Relaxed structures: Fd-3m LiZn(100) on Ibam SiSe2(010)

2 cells of LiZn(100) on 1 of SiSe2(010), with [010] along [001]; the film is strained by −1.1% and −3.7% in the plane and +3.8% along its normal. The learned potential PET-MAD placed the film on the substrate, for up to three pairs of terminations. DFT then relaxed up to 6 Å on each side of the interface, with the rest of the substrate held and the rest of the film rigid, and the same atoms of each slab alone.

The interface (16 Li, 16 Se, 8 Si and 16 Zn atoms), relaxed in r2SCAN+rVV10:
56
Lattice="5.8508 0 0 0 6.0077 0 0 0 44.8" pbc="T T F"
Se 2.925 1.771 7.144
Se 5.848 4.267 7.154
Si 1.46 3.014 8.371
Si 4.387 3.014 8.374
Se 0 1.739 9.575
Se 2.922 4.278 9.584
Se 2.925 1.283 12.038
Se 0 4.725 12.038
Si 1.463 0 13.234
Si 4.388 0 13.234
Se 0 1.283 14.43
Se 2.925 4.725 14.43
Se 2.925 1.721 16.859
Se 0 4.287 16.859
Si 1.463 3.004 18.055
Si 4.388 3.004 18.055
Se 0 1.721 19.251
Se 2.925 4.287 19.251
Se 0.02 4.701 21.548
Se 2.955 1.281 21.689
Si 1.508 5.908 22.806
Si 4.399 5.912 22.816
Se 2.955 4.547 23.997
Se 0.034 0.977 24.282
Li 5.683 2.814 26.198
Li 2.766 5.782 26.244
Zn 5.673 5.733 26.634
Zn 2.741 2.721 26.693
Zn 4.238 1.257 28.066
Zn 1.293 4.267 28.052
Li 1.274 1.257 28.189
Li 4.22 4.272 28.169
Li 2.746 2.757 29.722
Zn 5.673 2.774 29.699
Zn 2.741 5.772 29.694
Li 5.679 5.761 29.724
Li 4.211 1.256 31.231
Li 1.282 4.262 31.227
Zn 4.204 4.265 31.24
Zn 1.267 1.253 31.252
Zn 2.735 2.756 32.79
Li 5.661 2.755 32.797
Li 2.736 5.759 32.797
Zn 5.661 5.76 32.79
Li 1.273 1.255 34.279
Zn 4.198 1.255 34.346
Zn 1.272 4.259 34.346
Li 4.198 4.258 34.279
Li 2.733 2.756 35.839
Li 5.658 5.76 35.839
Zn 5.659 2.757 35.917
Zn 2.734 5.761 35.917
Zn 1.269 1.255 37.297
Zn 4.194 4.259 37.297
Li 4.192 1.257 37.75
Li 1.266 4.261 37.75

The strained slab of Fd-3m LiZn(100) alone (16 Li and 16 Zn atoms), relaxed in r2SCAN+rVV10:
32
Lattice="5.8508 0 0 0 6.0077 0 0 0 25.6" pbc="T T F"
Li 5.688 2.693 6.973
Li 2.758 5.713 6.983
Zn 2.752 2.692 7.455
Zn 5.687 5.707 7.466
Zn 4.224 1.201 8.811
Zn 1.296 4.201 8.8
Li 1.299 1.198 8.937
Li 4.224 4.189 8.923
Zn 5.689 2.701 10.45
Zn 2.762 5.695 10.442
Li 2.755 2.707 10.497
Li 5.683 5.697 10.49
Zn 1.297 1.194 12.005
Li 4.22 1.194 11.992
Li 1.295 4.203 12.01
Zn 4.223 4.2 12.009
Zn 2.76 2.698 13.55
Li 5.685 2.698 13.557
Li 2.76 5.702 13.557
Zn 5.685 5.702 13.55
Li 1.297 1.197 15.039
Li 4.222 4.201 15.039
Zn 4.222 1.198 15.106
Zn 1.296 4.201 15.106
Li 2.757 2.699 16.599
Li 5.682 5.703 16.599
Zn 5.683 2.7 16.677
Zn 2.758 5.704 16.677
Zn 1.293 1.197 18.057
Zn 4.218 4.201 18.057
Li 4.216 1.199 18.51
Li 1.29 4.203 18.51
